Relaxed structures from a DFT study of a regular O atom near the interface of amorphous Al2O3 on ZnO(11-20)

They can include metastable forms and reference structures, such as a clean host or a free molecule. Learned potentials proposed many of the starting structures, and made any amorphous part.

A reaction's end (Al50HO139Zn64, charge +1), relaxed in HSE06:
254
Lattice="11.2082 0 0 0 10.4233 0 0 0 24.4161" pbc="T T T"
O 3.94 7.168 0.476
O 9.53 1.784 0.552
Zn 3.831 5.166 0.583
O 7.516 10.118 0.625
Zn 9.531 10.203 0.59
Zn 7.451 2.262 0.664
O 1.853 4.653 0.713
O 3.765 2.106 0.83
Zn 1.837 2.641 0.767
O 7.728 4.278 0.755
O 9.455 7.309 0.813
Zn 2.001 7.953 0.767
Zn 7.616 7.952 0.8
O 1.977 9.849 0.804
Zn 3.728 0.087 0.917
Zn 9.355 5.303 0.928
O 4.758 4.638 2.245
Zn 6.689 5.103 2.199
Zn 4.826 7.743 2.244
Zn 10.323 2.546 2.269
O 6.699 7.118 2.295
O 4.808 9.735 2.332
O 10.357 9.792 2.323
O 1.002 1.985 2.361
O 6.602 1.957 2.397
Zn 4.784 2.674 2.438
O 10.419 4.537 2.355
O 1.121 7.194 2.403
Zn 10.479 7.834 2.426
Zn 1.02 10.414 2.359
Zn 6.645 10.414 2.403
Zn 1.048 5.24 2.461
O 9.458 1.945 3.922
O 7.589 4.568 3.902
Zn 3.887 5.205 3.945
O 3.909 7.179 3.893
O 7.607 9.715 3.936
O 3.849 1.938 3.973
Zn 1.98 2.564 3.99
Zn 7.602 2.597 3.969
O 2.029 4.546 3.982
Zn 9.467 5.151 4.001
O 9.498 7.132 3.973
Zn 7.616 7.726 3.957
Zn 2.043 7.819 4.02
O 1.991 9.79 3.979
Zn 3.866 10.373 3.976
Zn 9.46 10.385 3.976
O 4.815 4.535 5.541
O 1.075 1.933 5.606
O 6.689 1.917 5.57
Zn 10.415 2.542 5.565
Zn 4.821 2.552 5.586
O 10.431 4.522 5.581
Zn 1.09 5.159 5.623
Zn 6.685 5.159 5.553
O 1.102 7.14 5.609
O 6.697 7.135 5.583
Zn 4.833 7.767 5.556
Zn 10.434 7.761 5.601
O 4.825 9.743 5.558
O 10.411 9.743 5.575
Zn 1.069 10.376 5.615
Zn 6.697 10.357 5.582
O 7.641 4.51 7.14
O 3.903 1.917 7.192
O 9.518 1.9 7.193
Zn 2.034 2.542 7.228
Zn 7.651 2.53 7.183
O 2.033 4.522 7.218
Zn 3.898 5.148 7.191
Zn 9.513 5.127 7.231
O 3.912 7.128 7.174
O 9.514 7.109 7.207
Zn 7.646 7.741 7.213
Zn 2.04 7.751 7.241
O 2.026 9.73 7.201
O 7.644 9.716 7.17
Zn 9.509 10.34 7.241
Zn 3.895 10.359 7.188
O 6.743 1.887 8.802
Zn 4.882 2.536 8.791
Zn 10.471 2.499 8.816
O 4.841 4.518 8.8
O 10.456 4.48 8.83
Zn 6.713 5.134 8.763
Zn 4.859 7.746 8.798
Zn 10.47 7.726 8.818
O 4.854 9.721 8.772
O 10.453 9.704 8.848
Zn 6.729 10.327 8.811
Zn 1.103 10.353 8.836
O 1.143 1.913 8.866
Zn 1.114 5.113 8.87
O 1.132 7.099 8.868
O 6.729 7.111 8.85
O 7.666 4.476 10.324
O 9.584 1.818 10.441
O 3.986 1.921 10.409
Zn 7.725 2.496 10.388
Zn 3.918 5.125 10.435
O 3.961 7.105 10.424
O 9.56 7.055 10.42
O 2.049 9.699 10.405
O 7.694 9.665 10.372
Zn 3.903 10.359 10.378
Zn 2.117 2.527 10.483
O 2.047 4.52 10.489
Zn 9.541 5.062 10.489
Zn 2.092 7.734 10.464
Zn 7.694 7.7 10.466
Zn 9.569 10.245 10.552
O 4.929 9.726 11.931
Zn 10.631 2.366 12.011
Zn 6.806 5.081 12.004
O 1.306 1.787 12.142
O 6.799 1.833 12.053
Zn 4.892 2.49 12.078
O 10.532 4.345 12.071
O 4.901 4.514 12.087
Zn 10.47 7.612 12.075
Zn 4.882 7.735 12.061
Zn 1.205 10.235 12.148
Zn 6.815 10.225 12.073
Zn 1.163 5.09 12.22
O 6.742 7.066 12.238
O 1.228 7.154 12.233
O 10.527 9.595 12.203
O 8.022 4.132 13.119
O 9.236 6.515 13.207
O 8.08 9.266 13.187
O 2.67 9.411 13.216
O 9.312 1.539 13.416
O 3.731 1.605 13.379
Al 7.769 2.455 13.431
O 2.473 4.175 13.396
O 3.761 6.783 13.399
Al 4.157 10.322 13.509
Al 9.669 4.826 13.631
Al 4.01 5.029 13.594
Al 7.869 7.567 13.576
Al 2.297 7.757 13.577
Al 2.18 2.398 13.737
Al 9.6 9.954 13.893
O 0.222 5.553 14.335
O 0.584 2.88 14.361
O 5.539 9.999 14.465
O 11.106 0.279 14.598
O 6.802 2.018 14.826
Al 10.402 1.96 14.838
O 4.926 4.221 14.849
O 9.953 8.359 14.822
O 9.526 3.718 15.06
Al 11.146 7.079 15.127
O 1.365 8.127 15.081
Al 1.3 4.358 15.275
O 7.538 7.353 15.329
Al 6.8 0.284 15.373
O 8.562 10.402 15.513
O 2.432 0.381 15.734
O 2.76 5.569 15.683
Al 0.998 9.87 15.689
O 2.522 3.007 15.788
Al 6.157 3.245 15.942
Al 3.789 4.173 16.248
O 6.863 4.887 16.242
O 4.991 7.731 16.322
Al 8.992 7.846 16.261
Al 6.329 6.563 16.415
O 10.14 1.853 16.601
O 10.308 6.682 16.625
Al 9.986 3.61 16.754
Al 3.165 1.54 16.85
O 4.659 2.718 16.945
O 0.372 4.401 16.85
Al 3.458 6.767 16.956
O 6.35 0.092 17.06
Al 9.458 0.224 17.072
O 11.098 9.778 17.189
O 7.269 2.783 17.354
O 4.538 5.393 17.467
Al 5.03 9.158 17.601
O 1.752 6.841 17.702
O 8.72 8.826 17.678
O 3.961 0.112 17.849
Al 7.426 4.606 17.893
Al 0.21 5.94 17.939
O 7.208 6.611 17.998
O 9.193 4.453 18.118
Al 7.023 1.289 18.205
O 2.162 1.64 18.443
O 3.878 7.936 18.385
O 8.677 0.782 18.612
Al 7.586 8.124 18.849
Al 11.13 9.1 18.831
O 2.779 4.187 18.899
Al 4.505 4.515 19.019
Al 1.334 3.085 19.112
O 10.739 7.376 19.085
Al 2.361 7.691 19.116
O 6.143 9.133 19.135
Al 2.849 0.178 19.176
O 6.266 4.217 19.222
O 1.65 9.289 19.292
O 10.874 2.425 19.37
O 0.395 4.79 19.372
Al 9.988 3.996 19.689
O 6.307 1.515 19.911
Al 9.681 1.306 20.061
O 10.4 9.999 20.175
O 8.669 2.849 20.332
Al 5.725 10.296 20.419
Al 6.981 3.174 20.472
O 2.185 6.685 20.467
O 8.169 7.789 20.479
Al 9.836 7.059 20.565
O 3.926 10.351 20.645
Al 2.337 4.849 20.662
O 4.206 4.766 20.775
O 9.502 5.33 20.812
O 1.752 3.094 20.897
O 11.028 7.703 21.746
O 6.916 4.44 21.774
O 6.626 9.691 21.825
Al 10.869 9.96 21.935
O 1.373 0.194 22.018
O 10.073 1.194 21.966
Al 5.303 5.114 22.08
O 5.47 6.874 22.134
Al 1.609 7.154 22.104
Al 7.093 7.844 22.075
Al 1.655 1.989 22.199
Al 8.654 5.081 22.331
Al 3.14 10.144 22.311
O 1.83 5.336 22.356
O 2.941 8.311 22.505
O 3.31 1.603 22.711
O 8.448 6.834 22.769
O 8.842 3.44 23.065
Al 10.116 2.256 23.36
Al 4.571 7.947 23.38
O 10.137 9.265 23.423
O 0.646 2.688 23.511
O 4.665 4.188 23.479
Al 10.219 7.413 23.523
O 10.309 5.395 23.56
O 4.504 9.829 23.564
Al 6.335 10.171 23.598
O 6.124 1.574 23.687
Al 4.56 2.417 23.669
Al 0.855 5.217 23.769
O 6.395 8.289 23.789
H 8.375 3.721 23.925
O 0.872 7.073 23.886

A reaction's end (Al50HO139Zn64, charge +1), relaxed in HSE06:
254
Lattice="11.2082 0 0 0 10.4233 0 0 0 24.4161" pbc="T T T"
H 6.976 4.896 0.074
Zn 7.6 2.451 0.316
O 3.946 7.179 0.492
O 9.629 1.754 0.57
Zn 3.82 5.183 0.601
O 7.556 10.083 0.561
Zn 9.57 10.198 0.559
O 1.869 4.641 0.734
O 3.8 2.11 0.819
Zn 1.875 2.638 0.774
O 7.487 4.603 0.834
O 9.463 7.29 0.794
Zn 1.987 7.936 0.753
Zn 7.635 7.978 0.799
O 1.998 9.834 0.803
Zn 3.741 0.095 0.9
Zn 9.358 5.278 0.851
O 6.747 2.093 2.182
Zn 4.811 7.843 2.245
Zn 6.719 0.121 2.302
Zn 10.359 2.523 2.265
O 10.357 4.532 2.318
O 4.719 4.664 2.281
O 6.687 7.244 2.34
O 4.866 9.826 2.317
O 10.377 9.79 2.315
O 1.041 1.985 2.364
Zn 4.886 2.69 2.383
Zn 1.011 5.24 2.446
O 1.114 7.192 2.409
Zn 10.473 7.832 2.408
Zn 1.038 10.412 2.353
Zn 6.56 5.288 2.462
O 3.913 1.985 3.929
O 9.486 1.972 3.923
Zn 7.625 2.611 3.884
O 7.595 4.594 3.945
O 3.912 7.216 3.887
O 7.614 9.815 3.892
Zn 2.027 2.578 3.98
O 1.994 4.562 3.978
Zn 3.836 5.239 3.964
Zn 9.472 5.185 3.998
O 9.491 7.164 3.974
Zn 2.04 7.843 4.014
Zn 7.632 7.838 3.982
O 2.026 9.816 3.974
Zn 3.9 10.419 3.96
Zn 9.489 10.414 3.961
O 6.713 1.966 5.513
O 4.814 4.578 5.54
O 4.843 9.776 5.548
O 1.103 1.955 5.593
Zn 4.843 2.593 5.569
Zn 10.439 2.565 5.561
O 10.429 4.547 5.576
Zn 1.086 5.181 5.63
Zn 6.686 5.196 5.594
O 1.108 7.162 5.608
O 6.706 7.174 5.581
Zn 4.836 7.799 5.553
Zn 10.442 7.783 5.599
O 10.429 9.765 5.565
Zn 1.09 10.397 5.606
Zn 6.709 10.406 5.557
O 7.653 9.746 7.148
O 3.923 1.941 7.171
O 9.532 1.919 7.183
Zn 7.664 2.546 7.155
Zn 2.05 2.558 7.224
O 2.037 4.539 7.218
O 7.648 4.527 7.155
Zn 9.519 5.146 7.234
Zn 3.9 5.172 7.199
O 9.518 7.129 7.204
O 3.919 7.151 7.171
Zn 2.046 7.771 7.242
Zn 7.652 7.77 7.218
O 2.04 9.751 7.196
Zn 3.909 10.381 7.179
Zn 9.522 10.36 7.231
O 6.755 1.901 8.78
Zn 4.892 2.547 8.783
Zn 10.478 2.508 8.815
O 4.845 4.53 8.801
O 10.461 4.49 8.829
Zn 6.716 5.146 8.775
O 6.734 7.125 8.849
Zn 10.474 7.737 8.819
Zn 4.863 7.761 8.8
O 4.863 9.736 8.765
O 10.459 9.715 8.842
Zn 6.739 10.341 8.801
Zn 1.111 10.364 8.832
O 1.153 1.923 8.857
Zn 1.118 5.123 8.872
O 1.137 7.109 8.865
O 7.669 4.477 10.329
O 9.59 1.819 10.437
O 3.993 1.924 10.399
Zn 7.729 2.496 10.38
Zn 3.92 5.127 10.438
O 3.963 7.108 10.422
O 9.562 7.058 10.418
O 2.053 9.701 10.401
O 7.699 9.669 10.364
Zn 3.908 10.361 10.373
Zn 2.122 2.528 10.483
O 2.049 4.521 10.489
Zn 9.544 5.064 10.492
Zn 2.094 7.736 10.466
Zn 7.697 7.703 10.471
Zn 9.575 10.246 10.551
O 4.931 9.72 11.925
O 6.802 1.825 12.045
Zn 10.634 2.359 12.014
Zn 6.808 5.073 12.01
O 1.31 1.779 12.138
Zn 4.894 2.482 12.075
O 10.531 4.337 12.072
O 4.902 4.506 12.087
Zn 10.469 7.603 12.078
Zn 4.881 7.728 12.065
Zn 1.206 10.227 12.147
Zn 6.818 10.216 12.069
Zn 1.162 5.082 12.221
O 1.226 7.146 12.233
O 6.741 7.058 12.238
O 10.527 9.587 12.204
O 8.02 4.117 13.124
O 9.232 6.5 13.204
O 8.078 9.251 13.186
O 2.671 9.398 13.213
O 9.31 1.522 13.417
O 3.732 1.592 13.374
Al 7.768 2.439 13.431
O 2.471 4.163 13.392
O 3.759 6.771 13.401
Al 4.157 10.31 13.505
Al 9.667 4.812 13.634
Al 4.008 5.016 13.594
Al 7.866 7.553 13.581
Al 2.295 7.746 13.579
Al 2.183 2.388 13.739
Al 9.597 9.936 13.897
O 0.217 5.536 14.339
O 0.58 2.863 14.356
O 5.535 9.978 14.463
O 11.101 0.259 14.607
Al 10.4 1.942 14.839
O 6.795 1.996 14.822
O 4.92 4.202 14.85
O 9.945 8.337 14.828
O 9.524 3.699 15.063
Al 11.143 7.061 15.135
O 1.361 8.111 15.083
Al 1.291 4.339 15.279
O 7.531 7.327 15.333
Al 6.796 0.261 15.374
O 8.557 10.378 15.517
O 2.427 0.356 15.739
O 2.749 5.548 15.688
Al 0.992 9.85 15.701
O 2.52 2.982 15.776
Al 6.152 3.22 15.944
Al 3.781 4.154 16.247
O 6.86 4.857 16.246
O 4.986 7.705 16.328
Al 8.985 7.819 16.268
Al 6.32 6.532 16.423
O 10.137 1.83 16.601
O 10.302 6.657 16.629
Al 9.977 3.586 16.758
Al 3.16 1.515 16.853
O 0.367 4.373 16.857
O 4.649 2.704 16.954
Al 3.449 6.745 16.963
O 6.343 0.064 17.059
Al 9.457 0.201 17.074
O 11.091 9.749 17.204
O 7.265 2.748 17.352
O 4.536 5.372 17.465
Al 5.027 9.131 17.602
O 1.738 6.818 17.708
O 8.714 8.791 17.691
O 3.958 0.088 17.853
Al 7.418 4.574 17.9
Al 0.198 5.915 17.948
O 7.203 6.573 18.005
O 9.186 4.425 18.124
Al 7.022 1.255 18.207
O 2.151 1.61 18.437
O 3.862 7.919 18.384
O 8.677 0.749 18.614
O 2.764 4.161 18.871
Al 7.585 8.08 18.864
Al 11.104 9.065 18.852
Al 4.496 4.463 19
Al 1.32 3.057 19.096
O 10.714 7.337 19.1
Al 2.348 7.668 19.122
O 6.14 9.091 19.132
Al 2.838 0.148 19.175
O 6.256 4.173 19.221
O 1.631 9.264 19.304
O 10.863 2.396 19.358
O 0.382 4.765 19.38
Al 9.973 3.956 19.696
O 6.296 1.47 19.905
Al 9.675 1.282 20.066
O 10.392 9.978 20.205
O 8.65 2.801 20.329
Al 5.72 10.252 20.417
Al 6.963 3.124 20.477
O 2.184 6.656 20.469
O 8.165 7.724 20.496
Al 2.325 4.821 20.642
Al 9.823 6.969 20.584
O 3.917 10.323 20.646
O 4.189 4.713 20.757
O 9.477 5.246 20.846
O 1.745 3.069 20.875
O 6.879 4.373 21.78
O 11.019 7.578 21.759
O 6.63 9.639 21.811
O 1.377 0.199 22.039
O 10.113 1.224 21.983
Al 10.871 9.998 21.956
Al 5.279 5.084 22.051
O 5.45 6.838 22.132
Al 1.61 7.104 22.116
Al 7.094 7.772 22.088
Al 1.652 1.998 22.202
Al 3.137 10.131 22.312
Al 8.649 4.935 22.387
O 1.873 5.291 22.357
O 2.929 8.292 22.511
O 3.309 1.608 22.709
O 8.411 6.722 22.8
O 8.756 3.383 23.215
Al 10.11 2.325 23.366
Al 4.566 7.933 23.378
O 10.163 9.223 23.4
O 0.667 2.781 23.5
O 4.712 4.194 23.512
O 10.331 5.335 23.547
Al 10.24 7.358 23.505
O 4.511 9.818 23.55
O 6.133 1.56 23.612
Al 6.349 10.149 23.567
Al 4.577 2.408 23.65
Al 0.872 5.114 23.748
O 6.385 8.251 23.786
O 0.886 7.005 23.894
